Relaxed structures from a DFT study of (1,5-cyclooctadiene)(ethylcyclopentadienyl)iridium adsorbed on hydroxylated α-Al2O3(0001), with 15.3 bridging OH per nm²

They can include metastable forms and reference structures, such as a clean host or a free molecule. Learned potentials proposed many of the starting structures, and made any amorphous part.

The free adsorbate (C15H21Ir), relaxed in r2SCAN+rVV10:
37
C15H21Ir
Ir 0.363 -0.543 0.292
C -0.419 -1.27 2.251
C -0.192 0.138 2.424
C -1.239 1.152 2.759
C -0.953 2.544 2.208
C 1.191 0.361 2.216
C 1.819 -0.897 1.915
C 0.825 -1.924 1.989
H -1.381 -1.754 2.349
H -2.202 0.793 2.384
H -1.343 1.202 3.849
H -0.038 2.958 2.633
H -1.767 3.23 2.446
H -0.833 2.505 1.124
H 1.689 1.318 2.242
H 2.873 -1.046 1.735
H 0.985 -2.984 1.875
C 0.699 -1.528 -2.615
C -0.682 -2.013 -2.159
C -1.177 -1.238 -0.956
C -1.215 0.199 -0.897
C -0.796 1.072 -2.076
C 0.675 1.488 -1.957
C 1.481 0.476 -1.169
C 1.484 -0.934 -1.451
H 1.26 -2.362 -3.042
H 0.61 -0.788 -3.414
H -1.412 -1.973 -2.98
H -0.611 -3.063 -1.863
H -1.945 -1.764 -0.389
H -2.002 0.628 -0.277
H -1.43 1.96 -2.113
H -0.977 0.538 -3.012
H 0.733 2.439 -1.421
H 1.123 1.665 -2.944
H 2.4 0.883 -0.748
H 2.401 -1.467 -1.208

A slab (Al49C15H42IrO84), relaxed in r2SCAN+rVV10 with the first 35 atoms held:
191
Lattice="12.5758 0 0 -6.2879 10.891 0 0 0 31" pbc="T T F"
Al 0.001 0 5
Al 8.085 1.556 5
Al 3.594 3.112 5
Al -0.897 4.668 5
Al 7.187 6.224 5
Al 2.696 7.78 5
Al -1.796 9.335 5
O 11.002 0.59 5.137
O 1.299 1.069 5.137
O 3.871 1.453 5.137
O 6.511 2.146 5.137
O 9.383 2.625 5.137
O -0.621 3.009 5.137
O 2.019 3.702 5.137
O 4.892 4.181 5.137
O 7.464 4.565 5.137
O -2.472 5.258 5.137
O 0.401 5.737 5.137
O 2.972 6.121 5.137
O 5.612 6.814 5.137
O -4.091 7.293 5.137
O -1.519 7.677 5.137
O 1.121 8.369 5.137
O 3.994 8.848 5.137
O 6.565 9.233 5.137
O -3.37 9.925 5.137
O -0.498 10.404 5.137
O 2.074 10.789 5.137
Al 5.391 1.038 6.002
Al 0.899 2.594 6.002
Al 8.984 4.149 6.002
Al 4.492 5.705 6.002
Al 0.001 7.261 6.002
Al -4.49 8.817 6.002
Al 3.594 10.373 6.002
Al 2.696 0.519 6.281
Al 10.78 2.074 6.281
Al 6.289 3.631 6.281
Al 1.797 5.187 6.281
Al -2.694 6.743 6.281
Al 5.39 8.299 6.281
Al 0.899 9.854 6.281
O 4.275 0.065 7.282
O 6.789 0.559 7.279
O 9.597 0.933 7.279
O -0.216 1.621 7.28
O 2.298 2.115 7.279
O 5.107 2.488 7.28
O 7.868 3.177 7.281
O 10.382 3.67 7.277
O 0.616 4.044 7.278
O 3.377 4.732 7.281
O 5.891 5.226 7.277
O 8.699 5.6 7.278
O -1.115 6.289 7.28
O 1.399 6.783 7.278
O 4.207 7.156 7.279
O 6.97 7.845 7.279
O -3.092 8.339 7.278
O -0.283 8.712 7.28
O 2.478 9.4 7.281
O 4.992 9.894 7.278
O -4.774 10.268 7.279
Al -0.897 4.666 8.146
Al 7.187 6.222 8.147
Al 8.086 1.554 8.153
Al 3.595 3.109 8.152
Al 2.696 7.778 8.152
Al -1.795 9.333 8.154
Al -6.287 10.889 8.151
Al 5.387 1.037 8.614
Al 0.897 2.593 8.612
Al 8.981 4.149 8.61
Al 4.488 5.705 8.611
Al -0.002 7.262 8.611
Al -4.494 8.819 8.611
Al 3.59 10.373 8.612
O 8.36 0.12 9.466
O 11.185 0.478 9.468
O 1.113 0.964 9.467
O 3.869 1.675 9.466
O 6.694 2.033 9.471
O 9.196 2.519 9.466
O -0.623 3.232 9.46
O 2.204 3.589 9.468
O 4.705 4.075 9.466
O 7.463 4.787 9.464
O -2.29 5.146 9.466
O 0.217 5.63 9.463
O 2.971 6.344 9.464
O 5.796 6.699 9.462
O 8.3 7.187 9.462
O -1.522 7.9 9.464
O 1.305 8.256 9.47
O 3.806 8.743 9.466
O 6.562 9.457 9.46
O -3.187 9.812 9.472
O -0.684 10.299 9.47
Al 2.696 0.516 10.391
Al 10.781 2.073 10.389
Al 6.287 3.629 10.387
Al 1.801 5.185 10.387
Al -2.697 6.741 10.386
Al 5.39 8.297 10.383
Al 0.9 9.852 10.39
Al 12.552 0.02 10.723
Al 8.064 1.575 10.725
Al 3.571 3.13 10.724
Al -0.915 4.683 10.71
Al 7.165 6.242 10.713
Al 2.675 7.799 10.725
Al -1.818 9.354 10.728
O 6.939 0.444 11.614
O 9.604 1.102 11.571
O -0.426 1.541 11.627
O 2.446 1.999 11.612
O 5.114 2.658 11.572
O 7.667 3.104 11.628
O -2.048 3.56 11.595
H 8.42 3.72 11.622
O 0.622 4.21 11.565
O 3.171 4.652 11.629
O 6.039 5.114 11.608
O 8.702 5.779 11.581
O -1.309 6.214 11.606
O 1.551 6.665 11.614
H -0.561 6.838 11.613
O 4.217 7.321 11.567
O 6.763 7.769 11.606
O -2.942 8.221 11.615
H 7.511 8.389 11.632
O -0.275 8.874 11.569
O 2.273 9.32 11.631
O 5.14 9.778 11.609
O -4.771 10.434 11.57
O -2.22 10.875 11.633
H 4.822 0.598 11.657
H 0.325 2.159 11.654
H 3.925 5.267 11.651
H 3.028 9.933 11.654
H 7.331 0.154 12.441
H 2.838 1.713 12.441
H -1.699 3.294 12.449
H 6.426 4.832 12.441
H 1.953 6.376 12.437
H 5.534 9.495 12.439
H 9.786 1.343 12.479
H 5.271 2.925 12.477
H 0.791 4.444 12.477
H 8.812 6.077 12.486
H 4.397 7.564 12.475
H -2.571 7.941 12.456
H -0.105 9.107 12.481
H -4.616 10.689 12.479
H -1.993 5.437 13.479
H 7.208 6.504 13.717
H 8.542 3.702 13.9
H -0.127 6.791 13.865
H -4.463 8.675 13.899
C -2.276 5.003 14.429
H 6.502 8.89 14.558
C 9.21 4.088 14.66
C 7.327 6.895 14.725
C 7.473 8.402 14.743
C -0.249 7.197 14.87
H -1.132 7.843 14.857
H 0.626 7.809 15.095
H 6.2 5.223 15.474
C -1.614 5.219 15.668
C 6.692 6.147 15.777
H -3.869 9.792 15.849
H 0.478 5.454 15.906
Ir 8.783 5.885 15.868
C -0.418 6.088 15.903
C 9.247 3.686 16.037
C -4.472 8.902 16.047
H 8.589 2.979 16.517
C -2.272 4.409 16.654
C -3.593 7.829 16.68
H 5.718 7.831 16.698
H -2.544 8.107 16.779
H -5.24 9.215 16.76
H -0.481 6.515 16.91
C 6.06 6.833 16.984
H 5.164 6.285 17.286
H -2.002 4.364 17.699
C 8.481 6.923 17.676
C 7.045 6.906 18.154
H -3.382 6.604 18.436
H 6.92 6.018 18.78
H 6.837 7.77 18.801

A slab (Al49C15H42IrO84), relaxed in r2SCAN+rVV10 with the first 35 atoms held:
191
Lattice="12.5758 0 0 -6.2879 10.891 0 0 0 31" pbc="T T F"
Al 0.001 0 5
Al 8.085 1.556 5
Al 3.594 3.112 5
Al -0.897 4.668 5
Al 7.187 6.224 5
Al 2.696 7.78 5
Al -1.796 9.335 5
O 11.002 0.59 5.137
O 1.299 1.069 5.137
O 3.871 1.453 5.137
O 6.511 2.146 5.137
O 9.383 2.625 5.137
O -0.621 3.009 5.137
O 2.019 3.702 5.137
O 4.892 4.181 5.137
O 7.464 4.565 5.137
O -2.472 5.258 5.137
O 0.401 5.737 5.137
O 2.972 6.121 5.137
O 5.612 6.814 5.137
O -4.091 7.293 5.137
O -1.519 7.677 5.137
O 1.121 8.369 5.137
O 3.994 8.848 5.137
O 6.565 9.233 5.137
O -3.37 9.925 5.137
O -0.498 10.404 5.137
O 2.074 10.789 5.137
Al 5.391 1.038 6.002
Al 0.899 2.594 6.002
Al 8.984 4.149 6.002
Al 4.492 5.705 6.002
Al 0.001 7.261 6.002
Al -4.49 8.817 6.002
Al 3.594 10.373 6.002
Al 2.695 0.52 6.281
Al 10.78 2.075 6.281
Al 6.289 3.63 6.28
Al 1.798 5.187 6.281
Al -2.695 6.743 6.282
Al 5.39 8.299 6.282
Al 0.901 9.853 6.28
O 4.278 0.064 7.28
O 6.793 0.557 7.275
O 9.599 0.933 7.278
O -0.218 1.626 7.282
O 2.298 2.114 7.273
O 5.11 2.487 7.277
O 7.868 3.178 7.281
O 10.38 3.675 7.279
O 0.613 4.046 7.277
O 3.382 4.73 7.278
O 5.893 5.226 7.28
O 8.695 5.602 7.283
O -1.116 6.292 7.282
O 1.402 6.78 7.276
O 4.21 7.154 7.281
O 6.968 7.848 7.282
O -3.093 8.34 7.279
O -0.282 8.71 7.279
O 2.482 9.397 7.279
O 4.995 9.895 7.282
O -4.777 10.269 7.281
Al 8.089 1.554 8.149
Al 3.595 3.106 8.146
Al 0 0.006 8.162
Al -0.899 4.67 8.151
Al 7.184 6.23 8.153
Al 2.698 7.776 8.153
Al -1.794 9.334 8.151
Al 5.395 1.028 8.607
Al 0.892 2.598 8.61
Al 8.98 4.153 8.61
Al 4.496 5.697 8.609
Al 0 7.263 8.61
Al -4.494 8.828 8.611
Al 3.602 10.369 8.612
O 8.371 0.101 9.463
O 11.187 0.483 9.476
O 1.114 0.969 9.457
O 3.876 1.674 9.455
O 6.7 2.013 9.465
O 9.194 2.521 9.463
O -0.629 3.254 9.462
O 2.207 3.583 9.455
O 4.714 4.066 9.469
O 7.458 4.776 9.479
O -2.297 5.163 9.47
O 0.219 5.634 9.461
O 2.977 6.322 9.462
O 5.797 6.691 9.476
O 8.29 7.194 9.465
O -1.524 7.912 9.465
O 1.315 8.237 9.466
O 3.811 8.737 9.471
O 6.566 9.461 9.476
O -3.185 9.822 9.472
O -0.667 10.29 9.46
Al 2.698 0.536 10.394
Al 10.785 2.103 10.381
Al 6.293 3.599 10.386
Al 1.802 5.164 10.385
Al -2.703 6.776 10.382
Al 5.402 8.317 10.386
Al 0.923 9.82 10.391
Al 0.017 0.043 10.745
Al 8.088 1.52 10.716
Al 3.58 3.098 10.715
Al -0.909 4.728 10.722
Al 7.182 6.208 10.724
Al 2.701 7.739 10.727
Al -1.792 9.38 10.72
O 4.102 0.013 11.604
O 6.964 0.402 11.597
H 4.844 0.64 11.61
O 9.631 1.242 11.629
O -0.419 1.592 11.588
O 2.427 2.017 11.571
H 0.339 2.198 11.636
O 5.123 2.66 11.58
O 7.658 3.06 11.606
H 8.503 3.529 11.637
O -2.109 3.653 11.597
O 0.612 4.215 11.567
O 3.171 4.615 11.613
H 3.994 5.116 11.611
O 6.009 5.121 11.631
O 8.72 5.914 11.633
O -1.322 6.262 11.6
O 1.566 6.632 11.603
H -0.578 6.887 11.635
O 4.253 7.45 11.621
O 6.754 7.741 11.614
O -3.004 8.315 11.601
O -0.273 8.86 11.569
O 2.268 9.252 11.633
O 5.108 9.853 11.613
O -4.743 10.568 11.635
H 7.607 8.188 11.672
H 3.105 9.725 11.698
H 10.065 0.426 11.895
H 9.155 5.106 11.92
H -4.335 9.737 11.893
H 4.694 6.669 11.964
H 2.63 1.665 12.44
H -1.828 3.277 12.437
H -2.733 7.925 12.439
H 7.292 0.17 12.469
H 5.231 2.899 12.506
H 0.785 4.439 12.481
H 6.347 4.843 12.49
H 1.906 6.398 12.47
H -0.103 9.104 12.479
H 5.389 9.494 12.461
H 7.108 2.161 13.484
H 3.603 5.96 13.767
H 4.801 0.78 13.878
H 9.391 2.614 13.937
H 3.418 3.657 13.87
H 5.873 6.186 14.17
C 6.713 1.826 14.432
H 8.579 4.121 14.356
C 5.49 1.108 14.645
C 9.246 3.344 14.737
C 3.727 4.095 14.816
C 3.873 5.612 14.766
H 10.208 3.806 14.968
C 5.302 6.061 15.095
H 3.153 6.074 15.447
H 5.306 7.049 15.577
C 7.33 2.021 15.713
Ir 5.345 3.06 15.719
H 2.71 2.508 15.855
H 7.102 5.111 15.914
C 5.395 0.799 16.044
C 8.66 2.667 15.969
C 3.292 3.417 16.007
C 6.015 5.044 15.962
H 9.354 1.895 16.322
H 4.586 0.266 16.519
C 6.517 1.358 16.694
H 8.567 3.383 16.792
C 5.458 4.561 17.196
H 2.025 4.665 17.245
C 2.98 4.125 17.31
H 3.941 6.078 17.392
C 4.121 5.056 17.735
H 6.721 1.321 17.754
H 6.174 4.276 17.965
H 2.845 3.356 18.076
H 4.167 5.112 18.825

A slab (Al49C15H42IrO84), relaxed in r2SCAN+rVV10 with the first 35 atoms held:
191
Lattice="12.5758 0 0 -6.2879 10.891 0 0 0 31" pbc="T T F"
Al 0.001 0 5
Al 8.085 1.556 5
Al 3.594 3.112 5
Al -0.897 4.668 5
Al 7.187 6.224 5
Al 2.696 7.78 5
Al -1.796 9.335 5
O 11.002 0.59 5.137
O 1.299 1.069 5.137
O 3.871 1.453 5.137
O 6.511 2.146 5.137
O 9.383 2.625 5.137
O -0.621 3.009 5.137
O 2.019 3.702 5.137
O 4.892 4.181 5.137
O 7.464 4.565 5.137
O -2.472 5.258 5.137
O 0.401 5.737 5.137
O 2.972 6.121 5.137
O 5.612 6.814 5.137
O -4.091 7.293 5.137
O -1.519 7.677 5.137
O 1.121 8.369 5.137
O 3.994 8.848 5.137
O 6.565 9.233 5.137
O -3.37 9.925 5.137
O -0.498 10.404 5.137
O 2.074 10.789 5.137
Al 5.391 1.038 6.002
Al 0.899 2.594 6.002
Al 8.984 4.149 6.002
Al 4.492 5.705 6.002
Al 0.001 7.261 6.002
Al -4.49 8.817 6.002
Al 3.594 10.373 6.002
Al 2.696 0.519 6.281
Al 10.78 2.075 6.281
Al 6.289 3.631 6.281
Al 1.797 5.187 6.281
Al -2.694 6.743 6.281
Al 5.391 8.299 6.281
Al 0.899 9.854 6.281
O 4.275 0.066 7.281
O 6.789 0.559 7.277
O 9.597 0.933 7.279
O -0.217 1.622 7.28
O 2.297 2.116 7.276
O 5.106 2.489 7.278
O 7.869 3.178 7.28
O 10.382 3.671 7.278
O 0.615 4.046 7.278
O 3.377 4.734 7.28
O 5.891 5.228 7.279
O 8.699 5.601 7.28
O -1.114 6.29 7.281
O 1.4 6.783 7.279
O 4.208 7.157 7.28
O 6.97 7.845 7.282
O -3.092 8.338 7.279
O -0.283 8.713 7.28
O 2.479 9.4 7.282
O 4.992 9.894 7.278
O -4.775 10.267 7.278
Al 0.002 -0.001 8.149
Al 3.594 3.111 8.148
Al 8.086 1.555 8.15
Al -0.896 4.667 8.15
Al 7.188 6.222 8.154
Al 2.697 7.778 8.152
Al -1.796 9.335 8.152
Al 5.387 1.039 8.611
Al 0.897 2.594 8.61
Al 8.981 4.151 8.612
Al 4.49 5.706 8.612
Al -0.002 7.264 8.612
Al -4.494 8.817 8.613
Al 3.591 10.373 8.612
O 8.361 0.121 9.466
O 11.184 0.476 9.466
O 1.113 0.96 9.458
O 3.864 1.676 9.46
O 6.698 2.033 9.463
O 9.198 2.521 9.466
O -0.621 3.236 9.463
O 2.202 3.593 9.466
O 4.705 4.075 9.464
O 7.461 4.789 9.465
O -2.288 5.147 9.468
O 0.214 5.635 9.467
O 2.972 6.345 9.466
O 5.795 6.701 9.473
O 8.297 7.188 9.469
O -1.521 7.901 9.465
O 1.306 8.258 9.47
O 3.808 8.745 9.469
O 6.564 9.455 9.466
O -3.188 9.813 9.469
O -0.684 10.301 9.467
Al 2.694 0.517 10.391
Al 10.781 2.075 10.384
Al 6.291 3.629 10.386
Al 1.797 5.187 10.385
Al -2.695 6.742 10.39
Al 5.392 8.297 10.392
Al 0.9 9.854 10.389
Al 12.557 0.018 10.718
Al 8.065 1.577 10.722
Al 3.576 3.125 10.714
Al -0.922 4.69 10.721
Al 7.163 6.242 10.728
Al 2.675 7.803 10.724
Al -1.818 9.356 10.723
O 5.121 2.65 11.546
O 6.939 0.446 11.612
H 4.822 0.612 11.617
O 9.606 1.103 11.574
O -0.415 1.551 11.598
O 2.429 2.009 11.585
H 0.341 2.164 11.604
O 7.663 3.097 11.627
O -2.042 3.556 11.613
O 0.62 4.222 11.579
O 3.179 4.655 11.621
O 6.035 5.11 11.611
H 3.937 5.266 11.631
O 8.706 5.767 11.569
O -1.321 6.211 11.629
O 1.554 6.667 11.616
O 4.214 7.329 11.577
O 6.764 7.765 11.633
O -2.945 8.226 11.611
O -0.277 8.879 11.569
O 2.272 9.323 11.631
O 5.148 9.781 11.62
O -4.768 10.445 11.578
O -2.215 10.882 11.623
H 8.415 3.713 11.652
H -0.572 6.83 11.65
H 7.519 8.377 11.658
H 3.023 9.94 11.658
H 7.337 0.164 12.44
H -1.646 3.278 12.443
H 6.41 4.814 12.444
H 1.964 6.386 12.437
H -2.558 7.943 12.442
H 5.556 9.49 12.44
H 9.755 1.385 12.476
H 2.672 1.764 12.481
H 5.315 2.817 12.469
H 0.747 4.531 12.476
H 8.875 6.011 12.478
H 4.373 7.61 12.478
H -0.106 9.135 12.474
H -4.603 10.713 12.483
H 3.423 3.553 13.482
H 11.792 0.626 13.781
H 0.545 2.514 13.774
H 4.373 1.017 13.873
H 4.542 5.904 14.102
C 3.721 3.098 14.419
H -5.403 9.998 14.382
C 4.213 1.774 14.629
C -0.4 0.802 14.788
C 0.429 2.082 14.765
C 4.44 6.138 15.165
H 2.409 5.442 15.337
H 4.178 7.194 15.262
C -5.847 10.497 15.252
H 11.307 0.937 15.437
H 0.58 4.049 15.632
H 5.414 5.986 15.634
C 3.719 3.8 15.67
H 6.106 9.735 15.744
Ir 2.296 1.974 15.77
C 3.375 5.247 15.814
C 0.456 2.992 15.875
C 4.444 1.638 16.041
C 1.577 0.038 16.157
H -3.899 10.205 16.214
H 4.834 0.762 16.537
C 4.175 2.904 16.668
H 3.259 5.497 16.871
H -1.373 2.907 17.034
C -0.293 2.753 17.17
C 1.383 0.873 17.314
H 11.819 0.641 17.439
C 0.004 1.363 17.746
H 4.288 3.131 17.717
H 0.038 3.512 17.884
H 2.081 0.716 18.135
H -0.041 1.399 18.837

A slab (Al49C15H42IrO84), relaxed in r2SCAN+rVV10 with the first 35 atoms held:
191
Lattice="12.5758 0 0 -6.2879 10.891 0 0 0 31" pbc="T T F"
Al 0.001 0 5
Al 8.085 1.556 5
Al 3.594 3.112 5
Al -0.897 4.668 5
Al 7.187 6.224 5
Al 2.696 7.78 5
Al -1.796 9.335 5
O 11.002 0.59 5.137
O 1.299 1.069 5.137
O 3.871 1.453 5.137
O 6.511 2.146 5.137
O 9.383 2.625 5.137
O -0.621 3.009 5.137
O 2.019 3.702 5.137
O 4.892 4.181 5.137
O 7.464 4.565 5.137
O -2.472 5.258 5.137
O 0.401 5.737 5.137
O 2.972 6.121 5.137
O 5.612 6.814 5.137
O -4.091 7.293 5.137
O -1.519 7.677 5.137
O 1.121 8.369 5.137
O 3.994 8.848 5.137
O 6.565 9.233 5.137
O -3.37 9.925 5.137
O -0.498 10.404 5.137
O 2.074 10.789 5.137
Al 5.391 1.038 6.002
Al 0.899 2.594 6.002
Al 8.984 4.149 6.002
Al 4.492 5.705 6.002
Al 0.001 7.261 6.002
Al -4.49 8.817 6.002
Al 3.594 10.373 6.002
Al 2.695 0.519 6.28
Al 10.78 2.075 6.281
Al 6.289 3.631 6.281
Al 1.797 5.187 6.28
Al -2.694 6.743 6.281
Al 5.391 8.299 6.281
Al 0.899 9.854 6.28
O 4.275 0.066 7.28
O 6.789 0.56 7.278
O 9.598 0.933 7.279
O -0.217 1.622 7.28
O 2.297 2.115 7.276
O 5.107 2.489 7.278
O 7.868 3.177 7.282
O 10.381 3.671 7.279
O 0.613 4.045 7.277
O 3.378 4.734 7.278
O 5.891 5.227 7.279
O 8.699 5.6 7.28
O -1.115 6.289 7.281
O 1.399 6.782 7.278
O 4.209 7.157 7.28
O 6.97 7.845 7.282
O -3.093 8.338 7.278
O -0.283 8.712 7.279
O 2.479 9.401 7.28
O 4.992 9.895 7.279
O -4.775 10.267 7.278
Al 3.593 3.112 8.146
Al -1.796 9.334 8.15
Al 0.003 0 8.152
Al 8.086 1.554 8.151
Al -0.897 4.667 8.152
Al 7.188 6.223 8.152
Al 2.696 7.778 8.151
Al 5.386 1.039 8.61
Al 0.896 2.594 8.611
Al 8.981 4.15 8.613
Al 4.489 5.706 8.611
Al -0.003 7.262 8.611
Al -4.494 8.818 8.613
Al 3.593 10.373 8.611
O 8.362 0.121 9.463
O 11.184 0.478 9.47
O 1.108 0.96 9.459
O 3.867 1.677 9.458
O 6.695 2.033 9.47
O 9.196 2.521 9.47
O -0.623 3.233 9.465
O 2.203 3.599 9.454
O 4.706 4.076 9.465
O 7.462 4.787 9.467
O -2.289 5.146 9.471
O 0.212 5.634 9.468
O 2.971 6.344 9.465
O 5.796 6.7 9.47
O 8.298 7.188 9.468
O -1.523 7.9 9.462
O 1.308 8.257 9.465
O 3.808 8.744 9.469
O 6.563 9.454 9.466
O -3.187 9.813 9.468
O -0.683 10.3 9.463
Al 2.692 0.518 10.391
Al 10.782 2.074 10.389
Al 6.288 3.628 10.386
Al 1.796 5.185 10.385
Al -2.694 6.743 10.389
Al 5.392 8.297 10.389
Al 0.901 9.853 10.379
Al 12.555 0.019 10.724
Al 8.065 1.575 10.723
Al 3.567 3.13 10.711
Al -0.922 4.689 10.725
Al 7.164 6.243 10.725
Al 2.674 7.798 10.722
Al -1.815 9.357 10.72
O 6.946 0.44 11.615
H 4.809 0.627 11.63
O 9.606 1.1 11.572
O -0.419 1.544 11.629
O 2.413 2.011 11.553
H 0.339 2.155 11.632
O 5.109 2.647 11.561
O 7.658 3.093 11.638
O -2.044 3.555 11.614
O 0.62 4.217 11.569
O 3.171 4.65 11.626
O 6.037 5.108 11.612
H 3.925 5.264 11.646
O 8.705 5.769 11.572
O -1.322 6.212 11.631
O 1.55 6.667 11.613
H -0.568 6.826 11.645
O 4.215 7.322 11.57
O 6.763 7.764 11.632
O -2.941 8.229 11.612
O -0.27 8.871 11.551
O 2.273 9.32 11.631
O 5.142 9.779 11.614
O -4.769 10.436 11.574
O -2.214 10.881 11.619
H 8.41 3.709 11.661
H 7.515 8.38 11.654
H 3.028 9.932 11.651
H 7.364 0.129 12.422
H -1.641 3.268 12.438
H 6.428 4.825 12.442
H 1.948 6.375 12.436
H -2.551 7.947 12.442
H 5.543 9.496 12.44
H 9.771 1.361 12.477
H 2.653 1.828 12.466
H 5.262 2.91 12.468
H 0.787 4.462 12.48
H 8.873 6.031 12.476
H 4.382 7.584 12.475
H -0.068 9.089 12.46
H -4.602 10.697 12.48
H -0.763 10.542 13.713
H 3.441 0.719 13.834
H 3.736 3.14 13.768
H 6.531 2.106 14.17
H 0.807 0.843 14.377
H 2.074 4.6 14.361
H -1.228 8.21 14.448
H 0.655 9.829 14.478
C 2.916 1.308 14.591
C 3.108 2.74 14.559
C -0.368 10.185 14.67
H 1.032 3.266 14.816
C 2.017 3.71 14.994
C 1.633 0.67 15.086
H -4.497 10.478 15.118
C 6.299 1.812 15.187
C -1.222 9.028 15.172
H -2.25 9.357 15.335
C 6 0.465 15.597
Ir 4.253 1.885 16.097
H -0.842 8.624 16.112
C 6.341 2.65 16.342
H 0.534 1.977 16.437
H 6.598 3.696 16.368
C 1.267 1.167 16.491
C 2.194 4.103 16.466
H 2.804 5.008 16.52
H 1.231 4.351 16.934
C 5.818 0.479 17.002
H 0.784 0.366 17.054
C 2.502 1.645 17.252
C 2.913 3.024 17.251
C 5.988 1.828 17.463
H -0.727 10.523 17.618
H 2.713 1.085 18.161
H 3.38 3.39 18.164
H 5.934 2.151 18.491

A slab (Al49H21O84), relaxed in r2SCAN+rVV10 with the first 35 atoms held:
154
Lattice="12.5758 0 0 -6.2879 10.891 0 0 0 24" pbc="T T F"
Al 0.001 0 5
Al 8.085 1.556 5
Al 3.594 3.112 5
Al -0.897 4.668 5
Al 7.187 6.224 5
Al 2.696 7.78 5
Al -1.796 9.335 5
O 11.002 0.59 5.137
O 1.299 1.069 5.137
O 3.871 1.453 5.137
O 6.511 2.146 5.137
O 9.383 2.625 5.137
O -0.621 3.009 5.137
O 2.019 3.702 5.137
O 4.892 4.181 5.137
O 7.464 4.565 5.137
O -2.472 5.258 5.137
O 0.401 5.737 5.137
O 2.972 6.121 5.137
O 5.612 6.814 5.137
O -4.091 7.293 5.137
O -1.519 7.677 5.137
O 1.121 8.369 5.137
O 3.994 8.848 5.137
O 6.565 9.233 5.137
O -3.37 9.925 5.137
O -0.498 10.404 5.137
O 2.074 10.789 5.137
Al 5.391 1.038 6.002
Al 0.899 2.594 6.002
Al 8.984 4.149 6.002
Al 4.492 5.705 6.002
Al 0.001 7.261 6.002
Al -4.49 8.817 6.002
Al 3.594 10.373 6.002
Al 2.695 0.52 6.281
Al 10.78 2.075 6.281
Al 6.289 3.63 6.279
Al 1.798 5.186 6.28
Al -2.695 6.743 6.28
Al 5.39 8.3 6.281
Al 0.9 9.854 6.28
O 4.279 0.064 7.28
O 6.793 0.557 7.275
O 9.598 0.933 7.279
O -0.219 1.626 7.281
O 2.298 2.115 7.273
O 5.11 2.488 7.277
O 7.868 3.178 7.281
O 10.38 3.674 7.279
O 0.614 4.046 7.278
O 3.382 4.729 7.279
O 5.893 5.225 7.279
O 8.695 5.602 7.281
O -1.115 6.291 7.282
O 1.402 6.78 7.276
O 4.209 7.154 7.28
O 6.967 7.848 7.28
O -3.093 8.34 7.277
O -0.281 8.71 7.278
O 2.482 9.397 7.279
O 4.994 9.895 7.281
O -4.777 10.269 7.28
Al 3.595 3.105 8.149
Al 7.184 6.23 8.149
Al -0.001 0.007 8.161
Al 8.088 1.554 8.152
Al -0.898 4.67 8.151
Al 2.698 7.776 8.152
Al -1.794 9.334 8.15
Al 5.395 1.029 8.608
Al 0.893 2.599 8.612
Al 8.981 4.152 8.61
Al 4.496 5.697 8.609
Al 0.001 7.261 8.611
Al -4.494 8.829 8.609
Al 3.601 10.369 8.613
O 8.369 0.101 9.465
O 11.186 0.482 9.473
O 1.113 0.968 9.455
O 3.874 1.675 9.452
O 6.703 2.013 9.464
O 9.19 2.523 9.466
O -0.63 3.254 9.463
O 2.207 3.586 9.461
O 4.713 4.069 9.474
O 7.459 4.776 9.474
O -2.297 5.162 9.469
O 0.22 5.634 9.463
O 2.978 6.32 9.466
O 5.797 6.692 9.471
O 8.292 7.194 9.458
O -1.523 7.912 9.462
O 1.316 8.235 9.466
O 3.811 8.736 9.47
O 6.565 9.461 9.472
O -3.184 9.821 9.468
O -0.665 10.291 9.46
Al 2.7 0.534 10.393
Al 10.781 2.101 10.379
Al 6.298 3.6 10.378
Al 1.802 5.163 10.39
Al -2.702 6.777 10.379
Al 5.402 8.317 10.384
Al 0.922 9.82 10.389
Al 0.016 0.043 10.742
Al 8.081 1.524 10.728
Al 3.577 3.099 10.722
Al -0.912 4.726 10.723
Al 7.184 6.213 10.714
Al 2.703 7.739 10.726
Al -1.792 9.378 10.719
O 4.095 0.004 11.604
O 6.969 0.398 11.618
H 4.836 0.63 11.638
O 9.631 1.242 11.624
O -0.421 1.591 11.585
O 2.427 2.012 11.57
H 0.337 2.197 11.635
O 5.13 2.642 11.551
O 7.641 3.054 11.627
O 10.461 3.653 11.602
O 0.609 4.215 11.569
O 3.17 4.606 11.642
H 3.993 5.109 11.64
O 6.014 5.125 11.629
O 8.72 5.91 11.624
O -1.322 6.261 11.598
O 1.574 6.629 11.611
H -0.58 6.888 11.634
O 4.254 7.448 11.622
O 6.758 7.745 11.606
O -3.004 8.309 11.596
O -0.271 8.856 11.564
O 2.273 9.254 11.63
O 5.107 9.852 11.609
O -4.747 10.566 11.63
H 8.487 3.516 11.679
H 7.608 8.199 11.652
H 3.113 9.727 11.679
H 10.068 0.434 11.909
H 9.157 5.091 11.879
H -4.334 9.748 11.914
H 4.693 6.665 11.96
H 2.633 1.654 12.436
H -1.838 3.258 12.435
H -2.736 7.921 12.434
H 7.361 0.146 12.457
H 5.319 2.808 12.474
H 0.773 4.454 12.48
H 6.408 4.86 12.466
H 1.944 6.382 12.461
H -0.109 9.108 12.473
H 5.391 9.494 12.456

The free adsorbate (C15H21Ir), relaxed in r2SCAN+rVV10:
37
C15H21Ir
Ir -0.279 -0.625 0.133
C 1.137 -2.116 1.028
C 1.753 -1.672 -0.193
C 3.082 -0.993 -0.291
C 3.232 -0.094 -1.51
C 0.884 -2.021 -1.256
C -0.273 -2.664 -0.699
C -0.091 -2.772 0.72
H 1.565 -2 2.013
H 3.248 -0.415 0.623
H 3.864 -1.763 -0.302
H 3.167 -0.667 -2.436
H 4.198 0.413 -1.503
H 2.443 0.659 -1.527
H 1.045 -1.815 -2.303
H -1.1 -3.064 -1.265
H -0.753 -3.257 1.418
C -2.917 0.504 1.138
C -1.88 1.352 1.882
C -0.472 0.804 1.672
C 0.393 1.303 0.637
C -0.025 2.378 -0.347
C -1.348 2.029 -1.038
C -1.566 0.52 -1.085
C -2.318 -0.176 -0.076
H -3.28 -0.282 1.805
H -3.797 1.101 0.858
H -1.92 2.394 1.556
H -2.109 1.364 2.95
H 0.017 0.463 2.582
H 1.46 1.307 0.861
H 0.762 2.455 -1.103
H -0.075 3.361 0.143
H -1.35 2.427 -2.055
H -2.191 2.506 -0.53
H -1.62 0.104 -2.089
H -2.885 -1.044 -0.41
